Relaxed structures from a DFT study of a Si dangling bond (backed by one Ge, one O and one Si) near the interface of HfO2/SiO2 on Si0.75Ge0.25(001) strained to Si

They can include metastable forms and reference structures, such as a clean host or a free molecule. Learned potentials proposed many of the starting structures, and made any amorphous part.

A reaction's end (ClGe22H5Hf33O130Si100), relaxed in r2SCAN:
291
Lattice="10.8885 0 0 0 10.8885 0 1.0626 -0.3853 38.1647" pbc="T T T"
O 2.841 2.773 0.083
O 8.31 8.142 0.128
Si 4.049 3.868 0.221
Si 9.476 9.277 0.197
Si 1.594 1.754 0.328
Si 1.999 7.065 0.293
Si 4.07 9.397 0.277
Si 7.205 6.986 0.4
Si 7.504 1.808 0.487
Si 9.143 3.579 0.484
Ge 2.828 0.064 1.54
Si 0.244 8.146 1.497
Si 8.517 0.058 1.634
Si 5.678 2.782 1.606
Si 3.072 5.514 1.637
Ge 5.589 8.188 1.627
Ge 8.304 5.397 1.732
Ge 0.067 2.762 1.763
Si 4.295 1.383 2.935
Ge 1.558 4.22 2.993
Si 9.809 6.798 2.959
Si 1.52 9.53 2.967
Ge 7.02 9.622 2.965
Si 6.916 4.099 3.132
Si 4.336 6.815 3.107
Si 9.767 1.301 3.173
Ge 8.403 8.169 4.344
Si 5.614 0.05 4.369
Ge 2.933 2.745 4.353
Si 8.346 2.721 4.424
Si 0.203 5.516 4.431
Si 2.912 8.208 4.366
Si 0.259 -0.037 4.466
Si 5.652 5.482 4.511
Si 1.589 1.377 5.799
Si 6.976 1.376 5.75
Si 4.258 4.115 5.781
Si 9.735 4.105 5.775
Si 7.042 6.84 5.82
Si 1.567 6.862 5.752
Si 9.741 9.529 5.77
Si 4.286 9.557 5.764
Ge 8.356 0.012 7.133
Ge 5.613 2.728 7.139
Si 2.967 0.052 7.161
Si 0.21 2.742 7.154
Ge 2.906 5.491 7.158
Si 8.41 5.482 7.166
Si 5.657 8.204 7.161
Ge 11.069 8.157 7.166
Si 9.736 1.381 8.521
Si 1.543 4.115 8.544
Ge 6.999 4.131 8.535
Si 4.317 6.83 8.541
Ge 1.569 9.577 8.536
Si 4.294 1.381 8.58
Si 9.723 6.809 8.594
Si 7.008 9.544 8.559
Si 5.69 0.038 9.929
Si 11.036 0.011 9.905
Ge 8.357 2.711 9.944
Si 2.951 2.804 9.895
Si 5.633 5.479 9.941
Si 11.094 5.458 9.945
Si 8.359 8.19 9.94
Ge 2.962 8.185 9.951
Si 1.555 1.406 11.123
Si 9.699 4.126 11.281
Si 1.561 6.816 11.323
Si 6.984 6.836 11.291
Si 4.372 9.571 11.284
Si 9.694 9.552 11.346
Si 6.999 1.354 11.392
Si 4.31 4.123 11.355
Ge 2.957 0.117 12.502
Ge 11.06 2.671 12.532
Si 2.976 5.543 12.7
Ge 8.33 5.48 12.7
Ge 5.679 8.2 12.749
Si 11.093 8.188 12.676
Si 8.332 -0.016 12.79
Si 5.661 2.741 12.763
Ge 1.562 4.08 13.879
Si 1.64 9.608 13.867
Si 9.77 1.33 14.044
Si 4.284 1.34 14.074
Si 9.743 6.858 14.079
Si 6.982 4.104 14.175
Si 4.232 6.919 14.188
Ge 7.032 9.534 14.35
Si 2.636 2.51 15.228
Si 10.919 5.219 15.23
Si 0.537 0.19 15.286
Si 8.722 2.964 15.318
Si 3.246 8.781 15.349
Si 5.048 10.426 15.4
Si 5.836 5.769 15.454
Si 8.253 7.845 15.627
O 1.564 1.383 15.741
O 9.82 4.105 15.795
O 7.061 6.763 15.886
H 0.804 5.824 16.335
O 3.063 3.312 16.575
O 8.225 2.158 16.654
O 11.161 10.26 16.691
H 5.284 -0.027 16.808
O 2.445 8.661 16.816
O 5.117 5.437 16.885
O 8.894 8.085 17.125
Si 1.249 9.389 17.669
O 6.461 3.501 17.936
Si 7.87 2.712 18.134
Si 2.591 3.385 18.119
O 1.069 3.984 18.237
Si 5.332 4.609 18.25
O 10.05 5.926 18.159
Si 9.782 7.51 18.366
O 11.21 8.274 18.385
O 9.212 3.501 18.629
O 2.699 1.912 18.747
O 3.828 4.235 18.78
Si 10.5 4.501 18.809
O 1.94 10.293 18.82
Cl 4.756 8.302 19.033
O 7.466 1.542 19.144
H 4.029 7.271 19.304
O 6 5.469 19.445
Si 2.072 0.771 19.688
O 8.999 7.742 19.792
O 0.581 1.314 20.061
O 6.71 10.124 20.16
Si 7.557 0.591 20.436
O 10.715 4.729 20.382
O 9.151 0.294 20.612
O 2.935 0.556 21.029
Si 6.383 5.139 20.986
Si 10.416 1.053 21.234
O 7.826 4.498 21.282
Si 9.166 7.986 21.392
Hf 5.953 8.788 21.392
O 5.263 4.116 21.597
O 6.339 6.624 21.66
O 7.089 1.259 21.82
O 3.264 5.756 21.819
O 10.326 8.953 21.78
Hf 9.721 4.465 22.009
O 10.053 2.424 22.093
O 9.302 6.573 22.236
O 4.151 8.219 22.168
O 7.801 8.54 22.182
O 2.82 3.132 22.32
O 1.545 7.687 22.307
Si 3.87 4.343 22.354
O 11.072 0.279 22.499
Si 2.996 7.159 22.576
O 5.378 10.276 22.704
Hf 3.132 1.012 22.954
O 11.296 4.826 23.315
Hf 0.679 9.222 23.296
Hf 7.552 6.62 23.485
O 2.566 9.945 23.46
Hf 6.558 0.836 23.682
O 4.881 1.946 23.737
O 1.589 1.803 23.918
O 3.825 4.578 24.01
O 6.46 4.983 23.982
Hf 10.43 1.524 24.135
O 8.854 4.845 24.11
O 8.406 1.958 24.18
O 3.313 7.157 24.241
O 5.868 7.575 24.24
Hf 1.833 3.815 24.348
Hf 4.446 9.163 24.262
O 11.45 7.808 24.823
Hf 10.412 6.019 24.904
O 8.707 7.428 24.946
O 10.625 10.575 24.892
O 6.216 10.121 25.03
O 3.71 0.325 25.214
Hf 7.497 3.583 25.173
Hf 5.029 5.89 25.162
O 10.985 3.062 25.424
O 6.563 1.647 25.696
O 1.358 5.46 25.651
Hf 4.526 2.177 25.879
O 2.706 3 26.073
O 5.579 3.985 26.095
Hf 2.146 7.296 26.177
O 3.701 8.756 26.175
O 6.688 6.242 26.499
O 3.748 5.999 26.682
O 8.59 9.745 26.679
O 9.764 5.973 26.775
Hf 6.806 -0.267 26.9
Hf 8.281 7.562 26.944
Hf 10.509 10.395 26.95
O 1.442 0.754 27.003
O 1.267 9.097 27.029
O 7.983 3.73 27.068
Hf 3.009 10.451 27.053
O 9.912 1.429 27.186
Hf 0.93 2.695 27.323
O 4.679 0.867 27.511
O 6.475 8.799 27.711
Hf 6.499 4.889 28.062
O 1.939 6.887 28.243
O 9.961 7.923 28.18
O 7.253 1.105 28.341
O 10.375 3.889 28.363
Hf 8.864 2.466 28.533
O 2.226 3.773 28.488
O 4.892 3.646 28.622
Hf 3.369 5.452 28.662
O 8.009 6.148 28.72
Hf 9.94 5.831 28.913
O 5.215 6.367 29.017
O 2.76 9.701 29.02
O 10.606 10.313 29.033
Hf 0.822 8.489 29.136
Hf 5.585 1.85 29.361
O 0.914 1.844 29.506
Hf 5.753 8.31 29.546
O 7.288 3.439 29.563
O 5.396 10.466 29.823
O 3.716 1.484 30.056
O 11.053 6.916 30.276
O 9.265 1.854 30.431
Hf 2.346 2.946 30.363
O 2.894 5.089 30.549
O 7.372 8.194 30.522
Hf 10.887 0.468 30.743
Hf 3.589 10.34 30.675
O 9.525 4.642 30.895
O 4.388 8.448 31.044
O 0.912 9.34 31.044
O 5.84 2.479 31.397
Hf 7.917 3.218 31.551
O 1.935 0.836 31.761
O 1.041 3.664 31.815
Si 10.563 4.481 32.114
Si 7.699 8.385 32.092
O 3.489 3.355 32.234
O 7.06 4.905 32.225
Hf 11.152 7.846 32.296
O 9.87 0.07 32.436
O 2.379 7.189 32.419
O 9.159 7.822 32.36
O 7.449 9.93 32.473
Hf 2.499 5.16 32.62
Si 4.822 2.577 32.672
O 7.795 1.684 32.79
O 11.22 5.791 32.782
O 6.486 7.568 32.903
O 3.198 9.815 32.858
O 4.252 1.094 33.047
Si 8.397 0.224 33.081
Si 2.738 0.454 33.148
O 4.71 5.92 33.097
Hf 4.041 7.929 33.113
O 9.74 3.565 33.213
Si 6.361 5.916 33.239
O 5.432 3.3 34.002
O 11.187 8.703 34.086
O 1.914 0.762 34.466
O 2.424 5.17 34.584
O 8.252 0.043 34.706
O 7.174 5.82 34.653
Si 9.964 3.416 34.873
O 3.404 7.586 34.973
O 11.493 2.868 35.209
O 8.773 2.489 35.417
O 9.626 4.896 35.415
O 9.248 7.453 35.394
O 3.475 2.528 35.481
Si 5.103 2.781 35.529
Si 10.747 8.122 35.517
Si 1.943 1.948 35.582
Si 8.477 6.044 35.609
Si 2.426 6.426 35.599
Si 7.792 1.22 35.712
O 6.179 1.546 35.668
O 11.808 6.958 35.884
O 5.439 3.78 36.778
O 10.807 9.201 36.764
O 1.849 1.262 37.048
O 2.838 5.856 37.07
O 7.864 5.973 37.112
O 8.115 0.757 37.217
H 5.785 9.585 37.236
H 10.708 3.632 37.333
O 4.017 7.914 37.968

A reaction's end (ClGe22H5Hf33O130Si100), relaxed in r2SCAN:
291
Lattice="10.8885 0 0 0 10.8885 0 1.0626 -0.3853 38.1647" pbc="T T T"
O 2.835 2.779 0.077
O 8.303 8.149 0.123
Si 4.043 3.875 0.219
Si 9.47 9.283 0.196
Si 1.589 1.76 0.325
Si 1.992 7.069 0.291
Si 4.062 9.401 0.27
Si 7.199 6.992 0.397
Si 7.497 1.814 0.484
Si 9.137 3.584 0.478
Ge 2.822 0.069 1.534
Si 0.237 8.151 1.493
Si 8.51 0.064 1.63
Si 5.671 2.788 1.602
Si 3.066 5.519 1.633
Ge 5.58 8.194 1.62
Ge 8.298 5.402 1.726
Ge 0.06 2.766 1.757
Si 4.287 1.389 2.928
Ge 1.55 4.224 2.985
Si 9.801 6.803 2.953
Si 1.513 9.535 2.961
Ge 7.012 9.628 2.957
Si 6.909 4.106 3.126
Si 4.329 6.821 3.102
Si 9.759 1.307 3.168
Ge 2.924 2.75 4.345
Ge 8.393 8.174 4.335
Si 5.606 0.055 4.36
Si 8.338 2.728 4.418
Si 0.194 5.519 4.42
Si 2.904 8.214 4.36
Si 0.251 -0.032 4.46
Si 5.643 5.487 4.505
Si 6.966 1.381 5.74
Si 1.557 6.864 5.74
Si 1.581 1.382 5.791
Si 4.249 4.119 5.772
Si 9.727 4.112 5.767
Si 7.032 6.849 5.811
Si 9.731 9.532 5.762
Si 4.278 9.565 5.756
Ge 8.345 0.017 7.122
Si 0.201 2.747 7.145
Ge 5.6 2.729 7.131
Ge 2.896 5.496 7.146
Si 2.958 0.058 7.152
Si 8.4 5.491 7.153
Si 5.647 8.213 7.154
Ge 11.058 8.155 7.152
Si 9.726 1.383 8.507
Si 1.535 4.12 8.534
Ge 6.988 4.138 8.516
Si 4.302 6.838 8.529
Ge 1.563 9.572 8.516
Si 4.282 1.385 8.577
Si 9.709 6.816 8.586
Si 6.996 9.556 8.552
Si 5.675 0.043 9.93
Si 11.028 0.002 9.877
Ge 8.343 2.717 9.921
Si 2.939 2.81 9.891
Si 5.621 5.486 9.919
Si 11.083 5.462 9.93
Ge 2.951 8.192 9.946
Si 8.349 8.204 9.932
Si 1.547 1.384 11.096
Si 4.304 4.141 11.341
Si 9.692 4.12 11.257
Si 1.54 6.824 11.31
Si 6.961 6.852 11.266
Si 4.364 9.569 11.29
Si 9.689 9.566 11.338
Si 6.986 1.375 11.379
Ge 2.944 0.118 12.503
Ge 11.031 2.628 12.494
Ge 8.313 5.488 12.649
Si 2.96 5.556 12.68
Si 11.079 8.197 12.676
Si 8.327 0.012 12.77
Si 5.655 2.766 12.758
Ge 5.668 8.192 12.76
Ge 1.572 4.018 13.795
Si 1.629 9.609 13.879
Si 9.694 6.861 14.047
Si 9.749 1.34 14.064
Si 4.282 1.353 14.061
Si 6.987 4.149 14.152
Si 4.186 6.926 14.196
Ge 7.047 9.564 14.321
Si 10.921 5.188 15.07
Si 2.631 2.504 15.229
Si 0.522 0.188 15.297
Si 8.711 3.01 15.32
Si 5.803 5.786 15.44
Si 3.261 8.826 15.363
Si 5.07 10.451 15.381
Si 8.23 7.867 15.623
O 1.552 1.383 15.73
O 9.868 4.124 15.783
O 6.908 6.934 15.803
Cl 1.381 6.178 16.308
O 3.046 3.29 16.584
O 8.144 2.276 16.661
O 11.159 10.276 16.713
H 5.311 0.003 16.786
O 5.188 5.343 16.882
O 2.525 8.806 16.861
H 8.231 5.165 17.11
O 8.892 7.995 17.128
H 7.662 5.439 17.487
Si 1.26 9.418 17.698
Si 2.575 3.361 18.132
Si 7.835 2.693 18.196
O 6.372 3.403 18.193
O 1.032 3.881 18.269
Si 5.292 4.601 18.306
O 10.111 5.903 18.251
Si 9.808 7.487 18.384
O 11.207 8.295 18.387
O 9.193 3.467 18.692
O 2.719 1.891 18.766
O 3.777 4.249 18.794
Si 10.503 4.449 18.863
O 1.907 10.292 18.89
O 7.539 1.399 19.09
O 5.951 5.543 19.454
Si 2.066 0.779 19.721
O 9.011 7.738 19.807
O 0.575 1.33 20.092
O 6.694 10.029 20.153
Si 7.564 0.502 20.42
O 10.743 4.664 20.435
O 9.156 0.22 20.651
Si 6.381 5.159 20.974
O 2.933 0.568 21.062
Si 10.407 1.024 21.251
O 7.823 4.501 21.256
Si 9.195 7.971 21.405
Hf 5.999 8.77 21.479
O 5.27 4.132 21.6
O 6.378 6.633 21.675
O 7.077 1.192 21.792
O 3.246 5.738 21.836
O 10.355 8.937 21.788
Hf 9.704 4.435 22.026
O 10.021 2.39 22.111
O 4.145 8.21 22.054
O 9.316 6.554 22.245
O 7.851 8.541 22.234
O 2.835 3.126 22.346
O 1.546 7.678 22.324
Si 3.879 4.343 22.364
O 11.084 0.268 22.517
Si 3.009 7.165 22.542
O 5.402 10.251 22.738
Hf 3.134 1.018 22.974
O 11.287 4.803 23.329
Hf 0.695 9.216 23.305
Hf 7.578 6.616 23.503
O 2.591 9.932 23.466
Hf 6.575 0.835 23.686
O 4.899 1.939 23.743
O 1.586 1.802 23.931
O 3.837 4.578 24.022
O 6.464 4.986 23.986
Hf 10.433 1.52 24.145
O 8.854 4.846 24.129
O 8.401 1.959 24.179
O 3.344 7.186 24.217
O 5.878 7.595 24.208
Hf 4.441 9.174 24.29
Hf 1.84 3.816 24.352
O 11.461 7.807 24.837
Hf 10.427 6.015 24.911
O 10.628 10.574 24.905
O 8.727 7.433 24.957
O 6.216 10.135 25.052
O 3.71 0.327 25.225
Hf 7.495 3.585 25.183
Hf 5.036 5.904 25.151
O 10.988 3.063 25.436
O 1.376 5.464 25.649
O 6.571 1.654 25.709
Hf 4.536 2.183 25.886
O 2.712 2.997 26.078
O 5.583 3.995 26.101
Hf 2.156 7.301 26.181
O 3.714 8.76 26.195
O 6.695 6.255 26.49
O 3.759 6.007 26.678
O 8.594 9.75 26.688
O 9.78 5.976 26.782
Hf 6.812 -0.26 26.917
O 1.445 0.757 27.013
Hf 8.291 7.569 26.951
O 1.278 9.103 27.036
Hf 10.513 10.396 26.959
O 7.99 3.739 27.073
Hf 3.013 10.459 27.068
O 9.913 1.43 27.194
Hf 0.933 2.697 27.329
O 4.683 0.876 27.518
O 6.483 8.801 27.718
Hf 6.503 4.899 28.059
O 1.946 6.89 28.241
O 9.97 7.932 28.183
O 7.258 1.115 28.354
O 10.381 3.894 28.37
Hf 8.869 2.474 28.54
O 2.231 3.777 28.489
O 4.896 3.655 28.621
Hf 3.376 5.454 28.661
O 8.015 6.158 28.716
Hf 9.947 5.836 28.918
O 5.22 6.372 29.015
O 2.764 9.707 29.031
O 10.612 10.317 29.041
Hf 0.829 8.494 29.143
Hf 5.59 1.863 29.366
O 0.917 1.849 29.509
Hf 5.757 8.314 29.55
O 7.292 3.45 29.565
O 5.403 10.47 29.824
O 3.72 1.492 30.059
O 11.061 6.92 30.278
O 9.27 1.864 30.437
Hf 2.348 2.952 30.365
O 2.9 5.096 30.547
O 7.376 8.194 30.524
Hf 10.891 0.473 30.749
Hf 3.599 10.348 30.682
O 9.527 4.653 30.895
O 4.392 8.454 31.048
O 0.912 9.345 31.05
O 5.841 2.489 31.398
Hf 7.919 3.227 31.554
O 1.938 0.842 31.762
O 1.042 3.672 31.813
Si 10.564 4.489 32.114
Si 7.7 8.389 32.095
O 3.488 3.361 32.235
O 7.06 4.914 32.224
Hf 11.153 7.852 32.301
O 9.87 0.077 32.439
O 2.38 7.196 32.42
O 9.16 7.826 32.363
O 7.45 9.936 32.47
Hf 2.501 5.168 32.62
Si 4.822 2.585 32.672
O 7.793 1.689 32.788
O 11.221 5.797 32.784
O 6.486 7.575 32.906
O 3.202 9.822 32.86
O 4.254 1.1 33.045
Si 8.396 0.23 33.08
Si 2.739 0.46 33.15
O 4.71 5.926 33.096
Hf 4.042 7.935 33.117
O 9.737 3.571 33.209
Si 6.36 5.922 33.239
O 5.432 3.308 34.002
O 11.187 8.712 34.088
O 1.912 0.768 34.465
O 2.424 5.175 34.582
O 8.247 0.048 34.704
O 7.172 5.824 34.652
Si 9.961 3.421 34.871
O 3.403 7.59 34.974
O 11.49 2.874 35.204
O 8.77 2.494 35.412
O 9.624 4.902 35.411
O 9.246 7.459 35.391
O 3.473 2.535 35.477
Si 5.1 2.789 35.528
Si 10.745 8.128 35.517
Si 1.94 1.955 35.58
Si 8.476 6.05 35.607
Si 2.424 6.429 35.599
Si 7.787 1.226 35.71
O 6.175 1.553 35.665
O 11.805 6.963 35.881
O 5.435 3.788 36.776
O 10.804 9.207 36.763
O 1.844 1.268 37.044
O 2.832 5.857 37.069
O 7.861 5.978 37.109
O 8.11 0.763 37.214
H 5.776 9.588 37.227
H 10.701 3.636 37.327
O 4.008 7.919 37.962

A reaction's end (ClGe22H5Hf33O130Si100), relaxed in r2SCAN:
291
Lattice="10.8885 0 0 0 10.8885 0 1.0626 -0.3853 38.1647" pbc="T T T"
O 2.844 2.772 0.084
O 8.313 8.142 0.129
Si 4.052 3.869 0.221
Si 9.479 9.277 0.197
Si 1.597 1.754 0.329
Si 2.003 7.066 0.293
Si 4.074 9.398 0.278
Si 7.208 6.986 0.4
Si 7.507 1.808 0.487
Si 9.147 3.579 0.484
Ge 2.831 0.064 1.541
Si 0.248 8.147 1.497
Si 8.521 0.059 1.634
Si 5.681 2.783 1.607
Si 3.076 5.515 1.636
Ge 5.592 8.189 1.627
Ge 8.307 5.397 1.732
Ge 0.07 2.763 1.764
Si 4.299 1.384 2.936
Ge 1.562 4.221 2.993
Si 9.812 6.799 2.959
Si 1.523 9.53 2.968
Ge 7.024 9.623 2.966
Si 6.92 4.1 3.133
Si 4.34 6.815 3.108
Si 9.771 1.302 3.173
Ge 8.407 8.169 4.344
Si 5.618 0.051 4.37
Ge 2.936 2.746 4.353
Si 8.35 2.722 4.425
Si 0.207 5.517 4.431
Si 2.916 8.209 4.366
Si 0.263 -0.036 4.468
Si 5.655 5.483 4.511
Si 1.593 1.378 5.8
Si 6.98 1.377 5.751
Si 4.262 4.115 5.782
Si 9.739 4.106 5.775
Si 7.046 6.841 5.82
Si 1.571 6.863 5.752
Si 9.745 9.529 5.771
Si 4.29 9.558 5.764
Ge 8.36 0.013 7.135
Ge 5.617 2.728 7.141
Si 2.971 0.054 7.161
Si 0.214 2.743 7.155
Ge 2.91 5.492 7.159
Si 8.415 5.483 7.166
Si 5.661 8.205 7.162
Ge 11.073 8.158 7.167
Si 9.74 1.382 8.522
Si 1.547 4.116 8.546
Ge 7.004 4.131 8.536
Si 4.321 6.831 8.542
Ge 1.573 9.579 8.537
Si 4.298 1.382 8.582
Si 9.728 6.81 8.595
Si 7.011 9.546 8.56
Si 5.694 0.04 9.932
Si 11.04 0.013 9.906
Ge 8.363 2.712 9.945
Si 2.955 2.805 9.896
Si 5.638 5.48 9.941
Si 11.099 5.459 9.948
Si 8.364 8.192 9.941
Ge 2.966 8.188 9.95
Si 1.558 1.407 11.126
Si 9.704 4.125 11.284
Si 1.566 6.82 11.322
Si 6.99 6.837 11.289
Si 4.374 9.574 11.287
Si 9.697 9.554 11.348
Si 7.006 1.355 11.394
Si 4.317 4.123 11.354
Ge 2.958 0.12 12.508
Ge 11.064 2.671 12.539
Si 2.983 5.546 12.695
Ge 8.334 5.48 12.7
Ge 5.686 8.202 12.747
Si 11.095 8.19 12.678
Si 8.339 -0.015 12.796
Si 5.668 2.743 12.764
Ge 1.569 4.088 13.876
Si 1.639 9.609 13.874
Si 4.292 1.341 14.075
Si 9.774 1.33 14.056
Si 9.746 6.858 14.079
Si 6.988 4.107 14.177
Si 4.244 6.915 14.181
Ge 7.037 9.532 14.353
Si 2.65 2.523 15.223
Si 10.927 5.222 15.23
Si 0.549 0.2 15.301
Si 8.726 2.97 15.324
Si 3.255 8.772 15.335
Si 5.051 10.424 15.401
Si 5.841 5.769 15.459
Si 8.257 7.842 15.629
O 1.576 1.398 15.731
O 9.828 4.11 15.795
O 7.066 6.761 15.899
H 0.814 5.826 16.335
O 3.067 3.318 16.576
O 8.226 2.174 16.664
O 11.204 10.304 16.738
H 5.28 -0.034 16.812
O 2.444 8.641 16.799
O 5.107 5.431 16.878
O 8.916 8.089 17.119
Si 1.274 9.376 17.669
O 6.48 3.535 17.957
Si 7.878 2.731 18.145
Si 2.601 3.376 18.123
O 10.075 5.937 18.16
O 1.082 3.977 18.252
Si 5.329 4.629 18.258
Si 9.791 7.517 18.37
O 11.215 8.297 18.404
O 9.229 3.51 18.635
O 2.687 1.885 18.726
O 3.847 4.196 18.793
Si 10.516 4.511 18.817
O 2.077 10.219 18.833
O 7.473 1.557 19.148
Cl 4.495 8.171 19.134
H 3.601 9.143 19.155
O 5.992 5.514 19.439
Si 2.102 0.744 19.689
O 8.998 7.746 19.788
O 0.583 1.209 20.027
O 6.686 10.139 20.155
Si 7.547 0.595 20.434
O 10.721 4.746 20.39
O 9.137 0.277 20.61
O 2.965 0.541 21.026
Si 6.372 5.157 20.976
Si 10.414 1.025 21.218
O 7.818 4.512 21.267
Si 9.154 7.989 21.391
Hf 5.929 8.793 21.371
O 5.26 4.123 21.584
O 6.324 6.634 21.665
O 7.087 1.268 21.819
O 3.253 5.749 21.839
O 10.316 8.951 21.786
Hf 9.709 4.46 22.002
O 10.066 2.416 22.052
O 9.29 6.574 22.233
O 4.15 8.228 22.211
O 7.783 8.546 22.164
O 2.826 3.121 22.313
O 1.546 7.693 22.306
Si 3.871 4.338 22.353
O 11.074 0.274 22.493
Si 2.993 7.154 22.582
O 5.374 10.279 22.699
Hf 3.14 1.008 22.964
O 11.287 4.815 23.312
Hf 0.675 9.219 23.298
Hf 7.541 6.622 23.482
O 2.558 9.948 23.464
Hf 6.56 0.834 23.678
O 4.885 1.946 23.737
O 1.59 1.802 23.913
O 3.828 4.561 24.013
O 6.456 4.981 23.982
Hf 10.432 1.524 24.121
O 8.848 4.844 24.103
O 8.41 1.965 24.167
Hf 1.831 3.815 24.346
O 3.304 7.145 24.25
O 5.864 7.57 24.256
Hf 4.448 9.156 24.261
O 11.444 7.805 24.824
Hf 10.406 6.016 24.899
O 8.702 7.426 24.942
O 10.619 10.582 24.889
O 6.218 10.12 25.026
O 3.709 0.328 25.209
Hf 7.497 3.583 25.172
Hf 5.023 5.884 25.164
O 10.983 3.055 25.421
O 1.352 5.456 25.647
O 6.568 1.646 25.691
Hf 4.527 2.178 25.878
O 2.704 2.996 26.071
O 5.579 3.982 26.098
Hf 2.142 7.293 26.175
O 3.696 8.755 26.174
O 6.686 6.238 26.501
O 3.743 5.994 26.685
O 8.589 9.743 26.677
O 9.759 5.969 26.771
Hf 6.806 -0.268 26.897
Hf 8.278 7.559 26.941
Hf 10.507 10.396 26.947
O 1.441 0.752 27.001
O 1.264 9.096 27.027
Hf 3.008 10.45 27.05
O 7.983 3.728 27.068
O 9.912 1.428 27.19
Hf 0.928 2.693 27.321
O 4.679 0.865 27.507
O 6.473 8.798 27.709
Hf 6.498 4.886 28.063
O 1.935 6.885 28.243
O 9.959 7.919 28.177
O 7.252 1.104 28.34
O 10.374 3.888 28.362
Hf 8.863 2.466 28.533
O 2.224 3.771 28.488
O 4.89 3.643 28.624
Hf 3.367 5.45 28.663
O 8.008 6.145 28.721
Hf 9.939 5.83 28.911
O 5.213 6.365 29.017
O 2.759 9.7 29.016
O 10.604 10.311 29.032
Hf 0.819 8.488 29.133
Hf 5.585 1.847 29.361
O 0.913 1.842 29.507
Hf 5.753 8.309 29.544
O 7.287 3.437 29.564
O 5.394 10.464 29.822
O 3.714 1.482 30.055
O 11.051 6.916 30.275
O 9.264 1.852 30.431
Hf 2.345 2.944 30.362
O 2.891 5.087 30.55
O 7.371 8.194 30.521
Hf 10.886 0.466 30.741
Hf 3.586 10.337 30.673
O 9.525 4.639 30.896
O 4.386 8.446 31.043
O 0.913 9.338 31.042
O 5.84 2.475 31.397
Hf 7.916 3.216 31.552
O 1.935 0.833 31.761
O 1.041 3.66 31.816
Si 10.563 4.479 32.114
Si 7.698 8.384 32.092
O 3.489 3.353 32.234
O 7.06 4.903 32.226
Hf 11.151 7.844 32.294
O 9.87 0.067 32.436
O 2.378 7.186 32.418
O 9.158 7.821 32.359
O 7.449 9.929 32.475
Hf 2.499 5.158 32.62
Si 4.821 2.574 32.672
O 7.796 1.682 32.791
O 11.22 5.789 32.781
O 6.485 7.566 32.902
O 3.198 9.813 32.857
O 4.251 1.092 33.049
Si 8.398 0.222 33.081
Si 2.738 0.452 33.148
O 4.711 5.918 33.098
Hf 4.041 7.927 33.111
O 9.74 3.563 33.214
Si 6.361 5.914 33.239
O 5.433 3.298 34.002
O 11.189 8.701 34.085
O 1.914 0.761 34.467
O 2.424 5.169 34.584
O 8.254 0.042 34.707
O 7.175 5.82 34.653
Si 9.965 3.415 34.874
O 3.405 7.585 34.972
O 11.494 2.866 35.21
O 8.774 2.488 35.418
O 9.627 4.895 35.416
O 9.249 7.452 35.394
O 3.477 2.527 35.482
Si 5.104 2.78 35.529
Si 10.749 8.121 35.516
Si 1.944 1.946 35.583
Si 8.479 6.043 35.609
Si 2.428 6.425 35.599
Si 7.793 1.219 35.712
O 6.181 1.545 35.669
O 11.81 6.957 35.885
O 5.441 3.779 36.777
O 10.809 9.2 36.763
O 1.851 1.261 37.049
O 2.841 5.856 37.07
O 7.866 5.973 37.113
O 8.116 0.757 37.218
H 5.789 9.586 37.237
H 10.712 3.633 37.334
O 4.021 7.915 37.968
